Relaxed structures: Fm-3m Li2O(111) on Cmc21 Si2N2O(100)

6 cells of Li2O(111) on 2 of Si2N2O(100), with [1-21] along [010]; the film is strained by +0.1% and −1.8% in the plane and +0.5% along its normal. The learned potential PET-MAD placed the film on the substrate, for up to three pairs of terminations. DFT then relaxed up to 6 Å on each side of the interface, with the rest of the substrate held and the rest of the film rigid, and the same atoms of each slab alone.

The strained slab of Fm-3m Li2O(111) alone (84 Li and 42 O atoms), relaxed in r2SCAN+rVV10:
126
Lattice="0 5.4893 0 -9.6977 0 0 0 0 30.24" pbc="T T F"
Li -7.783 2.477 6.557
Li -4.551 2.477 6.557
Li -1.318 2.477 6.557
Li -9.4 5.221 6.557
Li -6.167 5.221 6.557
Li -2.935 5.221 6.557
O -7.784 0.651 7.189
O -4.551 0.651 7.189
O -1.318 0.651 7.189
O -9.4 3.396 7.189
O -6.167 3.396 7.189
O -2.935 3.396 7.189
Li -9.4 1.567 7.856
Li -6.168 1.567 7.856
Li -2.935 1.567 7.856
Li -7.784 4.311 7.856
Li -4.551 4.311 7.856
Li -1.319 4.311 7.856
Li -7.784 0.66 9.175
Li -4.551 0.66 9.175
Li -1.319 0.66 9.175
Li -9.4 3.405 9.175
Li -6.168 3.405 9.175
Li -2.935 3.405 9.175
O -9.401 1.575 9.834
O -6.168 1.575 9.834
O -2.935 1.575 9.834
O -7.784 4.32 9.834
O -4.552 4.32 9.834
O -1.319 4.32 9.834
Li -7.785 2.49 10.495
Li -4.552 2.49 10.495
Li -1.32 2.49 10.495
Li -9.401 5.235 10.495
Li -6.168 5.235 10.495
Li -2.936 5.235 10.495
Li -9.401 1.584 11.808
Li -6.169 1.584 11.808
Li -2.936 1.584 11.808
Li -7.785 4.328 11.808
Li -4.552 4.328 11.808
Li -1.32 4.328 11.808
O -7.785 2.498 12.47
O -4.552 2.498 12.47
O -1.32 2.498 12.47
O -9.401 5.243 12.47
O -6.169 5.243 12.47
O -2.936 5.243 12.47
Li -7.785 0.669 13.132
Li -4.552 0.669 13.132
Li -1.32 0.669 13.132
Li -9.401 3.413 13.132
Li -6.169 3.413 13.132
Li -2.936 3.413 13.132
Li -7.785 2.498 14.457
Li -4.552 2.498 14.457
Li -1.32 2.498 14.457
Li -9.401 5.243 14.457
Li -6.169 5.243 14.457
Li -2.936 5.243 14.457
O -7.785 0.669 15.12
O -4.552 0.669 15.12
O -1.32 0.669 15.12
O -9.401 3.413 15.12
O -6.169 3.413 15.12
O -2.936 3.413 15.12
Li -9.401 1.584 15.782
Li -6.169 1.584 15.782
Li -2.936 1.584 15.782
Li -7.785 4.328 15.782
Li -4.552 4.328 15.782
Li -1.32 4.328 15.782
Li -7.785 0.669 17.107
Li -4.552 0.669 17.107
Li -1.32 0.669 17.107
Li -9.401 3.413 17.107
Li -6.169 3.413 17.107
Li -2.936 3.413 17.107
O -9.401 1.584 17.769
O -6.169 1.584 17.769
O -2.936 1.584 17.769
O -7.785 4.328 17.769
O -4.552 4.328 17.769
O -1.32 4.328 17.769
Li -7.785 2.498 18.431
Li -4.552 2.498 18.431
Li -1.32 2.498 18.431
Li -9.401 5.243 18.431
Li -6.169 5.243 18.431
Li -2.936 5.243 18.431
Li -9.4 1.592 19.74
Li -6.168 1.592 19.74
Li -2.935 1.592 19.74
Li -7.784 4.337 19.74
Li -4.551 4.337 19.74
Li -1.319 4.337 19.74
O -7.78 2.506 20.388
O -4.547 2.506 20.388
O -1.315 2.506 20.388
O -9.396 5.251 20.388
O -6.164 5.251 20.388
O -2.931 5.251 20.388
Li -7.784 0.679 21.05
Li -4.552 0.679 21.05
Li -1.319 0.679 21.05
Li -9.401 3.424 21.05
Li -6.168 3.424 21.05
Li -2.936 3.424 21.05
Li -7.781 2.514 22.366
Li -4.548 2.514 22.366
Li -1.316 2.514 22.366
Li -9.397 5.259 22.366
Li -6.165 5.259 22.366
Li -2.932 5.259 22.366
O -7.783 0.685 23.028
O -4.55 0.685 23.028
O -1.317 0.685 23.028
O -9.399 3.43 23.028
O -6.166 3.43 23.028
O -2.934 3.43 23.028
Li -9.399 1.607 23.662
Li -6.167 1.607 23.662
Li -2.934 1.607 23.662
Li -7.783 4.351 23.662
Li -4.551 4.351 23.662
Li -1.318 4.351 23.662
